Relaxed structures from a DFT study of gaseous IrOBr; name: bromooxoiridium

They can include metastable forms and fragments. An ion may have rearranged or come apart. Learned potentials proposed many of the starting structures.

The neutral form of IrOBr (1 Br, 1 Ir and 1 O atoms, singlet), relaxed in ωB97X-D3(BJ):
3
pbc="F F F"
Ir 0.079 -0.051 0.37
O 1.712 -0.271 0.529
Br -1.791 0.322 -0.899

The cation of IrOBr (1 Br, 1 Ir and 1 O atoms, charge +1, doublet), relaxed in ωB97X-D3(BJ):
3
pbc="F F F"
Ir 0.036 -0.015 0.499
O 1.643 -0.245 0.421
Br -1.679 0.26 -0.92

The anion of IrOBr (1 Br, 1 Ir and 1 O atoms, charge -1, doublet), relaxed in ωB97X-D3(BJ):
3
pbc="F F F"
Ir 0.095 -0.047 0.377
O 1.774 -0.301 0.567
Br -1.869 0.348 -0.944
